Relaxed structures from a DFT study of As in place of N at the 180° domain wall on (10-10) in wurtzite GaN

They can include metastable forms and reference structures, such as a clean host or a free molecule. Learned potentials proposed many of the starting structures, and made any amorphous part.

The defect with the wall at one place (AsGa108N107), relaxed in r2SCAN+rVV10:
216
Lattice="10.3488 0 0 0 9.5308 0 0.0003 1.5883 24.8542" pbc="T T T"
N 2.858 2.294 0.975
Ga 4.837 2.294 0.984
N 8.03 2.294 0.97
Ga 10.009 2.293 0.984
N 2.858 5.473 0.976
Ga 4.837 5.473 0.984
N 8.03 5.473 0.972
Ga 10.009 5.473 0.986
N 2.858 8.65 0.973
Ga 4.836 8.65 0.982
N 8.03 8.65 0.968
Ga 10.009 8.651 0.98
Ga 2.227 0.707 1.849
Ga 7.4 0.706 1.845
Ga 2.228 3.883 1.848
Ga 7.4 3.883 1.843
Ga 2.228 7.062 1.848
Ga 7.4 7.063 1.842
N 0.288 0.706 1.863
N 5.461 0.706 1.867
N 0.288 3.882 1.859
N 5.461 3.883 1.865
N 0.288 7.064 1.859
N 5.461 7.062 1.865
N 2.858 0.707 3.692
Ga 4.802 0.707 3.699
N 8.032 0.707 3.686
Ga 9.977 0.707 3.693
N 2.858 3.882 3.691
Ga 4.802 3.882 3.697
N 8.033 3.881 3.683
Ga 9.978 3.88 3.688
N 2.858 7.063 3.691
Ga 4.802 7.063 3.696
N 8.033 7.064 3.683
Ga 9.978 7.066 3.688
N 0.27 2.293 4.597
Ga 2.219 2.294 4.603
N 5.443 2.295 4.605
Ga 7.392 2.295 4.595
N 0.273 5.473 4.575
Ga 2.22 5.472 4.597
N 5.443 5.473 4.599
Ga 7.39 5.472 4.584
N 5.443 8.649 4.606
Ga 7.392 8.65 4.595
N 0.27 8.651 4.598
Ga 2.219 8.651 4.604
N 2.85 2.292 6.44
Ga 4.797 2.295 6.438
N 8.024 2.296 6.429
Ga 9.973 2.292 6.426
N 2.853 5.473 6.433
Ga 4.798 5.473 6.43
N 8.024 5.473 6.414
Ga 9.972 5.473 6.393
N 8.024 8.649 6.429
N 2.85 8.652 6.44
Ga 4.797 8.65 6.438
Ga 9.972 8.653 6.427
N 0.256 0.707 7.346
Ga 7.383 0.707 7.339
N 0.267 3.896 7.304
Ga 2.214 3.885 7.347
N 5.432 3.887 7.348
Ga 7.378 3.89 7.328
N 0.267 7.049 7.304
Ga 2.214 7.06 7.347
N 5.432 7.058 7.348
Ga 7.378 7.055 7.328
Ga 2.203 0.707 7.357
N 5.433 0.707 7.352
Ga 9.969 3.914 9.117
Ga 9.969 7.03 9.117
N 2.828 0.707 9.197
Ga 4.776 0.707 9.183
N 8.02 0.707 9.175
Ga 9.969 0.707 9.185
N 2.842 3.886 9.185
Ga 4.787 3.892 9.183
N 8.02 3.895 9.155
N 8.02 7.05 9.155
N 2.842 7.059 9.186
Ga 4.787 7.053 9.183
N 0.261 2.343 10.025
Ga 7.347 2.307 10.043
N 0.261 8.601 10.025
Ga 7.347 8.638 10.043
Ga 2.212 2.299 10.118
N 5.417 2.298 10.081
N 0.253 5.472 10.086
Ga 2.203 5.472 10.098
N 5.433 5.472 10.11
Ga 7.377 5.472 10.083
Ga 2.212 8.646 10.118
N 5.417 8.647 10.081
Ga 9.867 2.551 11.79
Ga 9.867 8.393 11.791
N 2.925 2.312 11.939
Ga 4.856 2.309 11.947
N 7.944 2.357 11.873
N 2.859 5.472 11.933
N 8.039 5.472 11.919
Ga 9.981 5.472 11.944
N 2.925 8.632 11.939
Ga 4.856 8.636 11.947
N 7.944 8.587 11.873
Ga 4.791 5.472 11.957
N 0.276 3.941 12.845
Ga 2.256 3.878 12.831
Ga 7.382 3.911 12.825
N 0.276 7.003 12.845
Ga 7.382 7.034 12.825
Ga 2.256 7.066 12.831
N 5.464 10.238 12.835
Ga 7.479 10.238 12.805
N 5.423 3.902 12.86
N 5.423 7.043 12.86
As 0.099 10.238 12.9
Ga 2.423 10.238 12.89
Ga 0.352 3.876 14.798
N 2.331 3.876 14.778
Ga 5.533 3.889 14.8
N 7.519 3.882 14.768
Ga 0.352 7.069 14.798
N 2.331 7.069 14.778
Ga 5.533 7.056 14.8
N 7.519 7.063 14.768
Ga 5.542 10.238 14.784
N 7.513 10.238 14.766
N 2.425 10.238 14.868
Ga 0.464 10.238 15.121
Ga 2.999 2.324 15.704
N 4.931 2.301 15.69
Ga 8.15 2.291 15.659
Ga 2.953 5.472 15.657
N 4.899 5.472 15.687
Ga 8.145 5.472 15.655
N 10.085 5.472 15.688
Ga 2.999 8.621 15.704
N 4.931 8.643 15.689
Ga 8.15 8.654 15.66
N 10.09 2.342 15.795
N 10.09 8.602 15.795
N 2.338 2.304 17.54
Ga 5.57 2.296 17.527
N 7.511 2.295 17.51
Ga 0.382 5.472 17.528
N 2.33 5.472 17.511
Ga 5.559 5.472 17.52
N 7.505 5.472 17.501
N 2.337 8.64 17.54
Ga 5.57 8.649 17.527
N 7.511 8.649 17.51
Ga 0.391 2.33 17.605
Ga 0.391 8.614 17.605
Ga 2.973 3.894 18.441
N 4.92 3.886 18.433
Ga 8.138 3.888 18.426
Ga 2.973 7.05 18.441
N 4.92 7.059 18.433
Ga 8.138 7.057 18.426
Ga 2.974 10.238 18.437
N 4.921 10.238 18.431
Ga 8.146 10.238 18.426
N 10.085 3.911 18.475
N 10.085 7.034 18.476
N 10.098 10.237 18.458
Ga 0.376 3.896 20.298
N 2.326 3.888 20.274
Ga 5.551 3.885 20.27
N 7.498 3.885 20.262
Ga 0.376 7.049 20.298
N 2.326 7.056 20.274
Ga 5.551 7.06 20.27
N 7.498 7.059 20.262
Ga 0.378 10.237 20.291
N 2.327 10.237 20.271
Ga 5.552 10.238 20.268
N 7.501 10.237 20.261
Ga 2.967 2.296 21.174
N 4.911 2.295 21.178
Ga 8.139 2.296 21.168
N 10.085 2.298 21.189
Ga 2.969 5.472 21.183
N 4.912 5.472 21.182
Ga 8.137 5.472 21.173
N 10.08 5.472 21.209
Ga 2.967 8.648 21.174
N 4.911 8.649 21.178
Ga 8.139 8.648 21.169
N 10.085 8.646 21.19
Ga 0.368 2.296 23.029
N 2.308 2.296 23.007
Ga 5.542 2.295 23.021
N 7.481 2.296 23.001
Ga 0.368 5.472 23.041
N 2.308 5.472 23.013
Ga 5.542 5.472 23.025
N 7.48 5.472 23.006
Ga 0.368 8.649 23.03
N 2.308 8.649 23.007
Ga 5.542 8.649 23.022
N 7.481 8.649 23.002
Ga 2.934 3.882 23.891
N 4.912 3.883 23.898
Ga 8.107 3.883 23.886
N 10.086 3.881 23.903
Ga 2.934 7.062 23.891
N 4.912 7.061 23.899
Ga 8.107 7.061 23.887
N 10.086 7.063 23.905
Ga 2.933 10.238 23.888
N 4.912 10.238 23.897
Ga 8.107 10.238 23.883
N 10.086 10.238 23.898

The defect with the wall at one place (AsGa108N107), relaxed in r2SCAN+rVV10:
216
Lattice="10.3488 0 0 0 9.5308 0 0.0003 1.5883 24.8542" pbc="T T T"
N 2.858 2.296 0.974
Ga 4.836 2.296 0.983
N 8.031 2.296 0.973
Ga 10.01 2.295 0.982
N 2.858 5.474 0.975
Ga 4.836 5.474 0.984
N 8.031 5.474 0.974
Ga 10.01 5.475 0.984
N 2.858 8.652 0.972
Ga 4.836 8.651 0.981
N 8.031 8.652 0.97
Ga 10.01 8.652 0.979
Ga 2.23 0.708 1.849
Ga 7.403 0.708 1.848
Ga 2.23 3.884 1.848
Ga 7.403 3.884 1.846
Ga 2.23 7.064 1.847
Ga 7.403 7.064 1.846
N 0.29 0.707 1.862
N 5.464 0.708 1.865
N 0.291 3.883 1.858
N 5.464 3.885 1.863
N 0.291 7.065 1.858
N 5.464 7.063 1.863
N 2.866 0.708 3.69
Ga 4.81 0.708 3.699
N 8.04 0.708 3.688
Ga 9.985 0.708 3.693
N 2.866 3.883 3.689
Ga 4.81 3.884 3.697
N 8.04 3.883 3.686
Ga 9.985 3.881 3.688
N 2.866 7.065 3.689
Ga 4.81 7.064 3.696
N 8.04 7.065 3.686
Ga 9.985 7.067 3.688
N 0.279 2.295 4.596
Ga 2.228 2.295 4.602
N 5.453 2.296 4.605
Ga 7.402 2.296 4.599
N 0.282 5.474 4.575
Ga 2.23 5.474 4.595
N 5.453 5.474 4.598
Ga 7.4 5.474 4.59
N 0.279 8.652 4.597
Ga 2.228 8.652 4.602
N 5.453 8.65 4.605
Ga 7.402 8.651 4.599
N 2.865 2.294 6.437
Ga 4.812 2.296 6.438
N 8.038 2.296 6.433
Ga 9.987 2.293 6.427
N 2.867 5.473 6.428
Ga 4.812 5.473 6.43
N 8.038 5.473 6.421
Ga 9.985 5.473 6.395
N 8.039 8.65 6.433
N 2.865 8.652 6.438
Ga 4.812 8.651 6.438
Ga 9.987 8.653 6.428
N 0.276 0.708 7.344
Ga 7.402 0.708 7.347
N 0.282 3.897 7.306
Ga 2.229 3.887 7.343
N 5.449 3.888 7.347
Ga 7.396 3.889 7.337
N 0.282 7.049 7.306
Ga 2.229 7.059 7.343
N 5.449 7.059 7.347
Ga 7.396 7.057 7.337
Ga 2.223 0.708 7.355
N 5.451 0.708 7.352
Ga 9.988 3.913 9.121
Ga 9.988 7.032 9.121
N 2.852 0.707 9.193
Ga 4.801 0.707 9.182
N 8.047 0.707 9.181
Ga 9.995 0.707 9.184
N 2.863 3.889 9.178
Ga 4.807 3.891 9.18
N 8.039 3.894 9.166
N 2.863 7.056 9.178
Ga 4.807 7.054 9.18
N 8.039 7.051 9.166
N 0.28 2.344 10.027
N 0.28 8.601 10.027
Ga 2.235 2.303 10.111
N 5.453 2.297 10.077
Ga 7.385 2.302 10.063
N 0.273 5.472 10.086
Ga 2.225 5.472 10.101
N 5.449 5.472 10.11
Ga 7.397 5.472 10.097
Ga 2.235 8.641 10.112
N 5.454 8.647 10.077
Ga 7.385 8.642 10.063
Ga 9.891 2.509 11.805
Ga 9.891 8.434 11.805
N 2.965 2.338 11.916
Ga 4.896 2.321 11.932
N 7.964 2.34 11.91
N 2.859 5.471 11.939
Ga 4.802 5.472 11.946
N 8.041 5.471 11.932
Ga 9.991 5.471 11.931
N 2.965 8.604 11.916
Ga 4.896 8.622 11.932
N 7.964 8.603 11.91
Ga 2.23 3.875 12.85
Ga 2.23 7.068 12.849
N 0.282 3.937 12.865
N 5.449 3.906 12.886
Ga 7.378 3.91 12.868
N 0.282 7.006 12.865
N 5.449 7.037 12.886
Ga 7.377 7.033 12.868
As 0.3 10.237 12.906
Ga 2.559 10.237 12.862
N 5.478 10.237 12.874
Ga 7.449 10.237 12.859
N 2.854 3.876 14.7
Ga 4.797 3.889 14.724
N 8.053 3.885 14.694
Ga 9.994 3.879 14.717
N 2.854 7.066 14.7
Ga 4.796 7.053 14.724
N 8.053 7.057 14.695
Ga 9.994 7.064 14.718
N 2.965 10.236 14.766
Ga 4.889 10.237 14.758
N 7.966 10.236 14.761
Ga 9.877 10.236 15.034
Ga 2.245 2.284 15.606
N 5.439 2.323 15.623
Ga 7.397 2.327 15.609
N 0.258 5.471 15.608
Ga 2.232 5.471 15.586
N 5.44 5.471 15.605
Ga 7.425 5.471 15.59
N 5.439 8.62 15.623
Ga 7.397 8.615 15.609
Ga 2.245 8.658 15.606
N 0.256 2.337 15.704
N 0.256 8.605 15.704
N 7.498 2.3 17.549
N 2.321 5.472 17.532
Ga 5.519 5.472 17.547
N 7.499 5.472 17.533
N 7.498 8.643 17.549
Ga 0.368 2.321 17.621
N 2.339 2.296 17.555
Ga 5.515 2.301 17.565
Ga 0.34 5.472 17.552
Ga 0.368 8.622 17.621
N 2.339 8.648 17.555
Ga 5.515 8.643 17.565
Ga 2.955 3.891 18.422
N 4.893 3.891 18.443
Ga 8.125 3.888 18.425
Ga 2.955 7.052 18.422
N 4.893 7.053 18.444
Ga 8.125 7.055 18.425
Ga 2.961 10.237 18.429
N 4.899 10.237 18.441
Ga 8.128 10.237 18.42
N 10.063 3.903 18.471
N 10.063 7.04 18.472
N 10.071 10.237 18.453
Ga 0.368 3.894 20.297
N 2.314 3.887 20.267
Ga 5.541 3.887 20.279
N 7.486 3.887 20.267
Ga 0.368 7.051 20.298
N 2.314 7.058 20.267
Ga 5.541 7.058 20.28
N 7.486 7.058 20.267
Ga 0.367 10.237 20.291
N 2.314 10.238 20.269
Ga 5.545 10.238 20.279
N 7.49 10.237 20.264
Ga 2.954 2.297 21.169
N 4.9 2.296 21.179
Ga 8.128 2.297 21.168
N 10.074 2.298 21.186
Ga 2.955 5.472 21.175
N 4.899 5.472 21.186
Ga 8.127 5.472 21.175
N 10.071 5.472 21.204
Ga 2.954 8.648 21.17
N 4.9 8.649 21.18
Ga 8.129 8.648 21.169
N 10.074 8.647 21.188
Ga 0.362 2.296 23.026
N 2.301 2.297 23.005
Ga 5.536 2.296 23.022
N 7.474 2.296 23.004
Ga 0.362 5.473 23.037
N 2.301 5.473 23.01
Ga 5.536 5.473 23.027
N 7.474 5.473 23.01
Ga 0.362 8.649 23.028
N 2.301 8.649 23.006
Ga 5.536 8.649 23.023
N 7.475 8.649 23.005
Ga 2.929 3.884 23.889
N 4.907 3.883 23.898
Ga 8.101 3.883 23.888
N 10.08 3.882 23.901
Ga 2.929 7.062 23.889
N 4.907 7.062 23.899
Ga 8.102 7.062 23.889
N 10.081 7.063 23.902
Ga 2.928 10.239 23.886
N 4.907 10.238 23.896
Ga 8.101 10.239 23.885
N 10.08 10.239 23.896
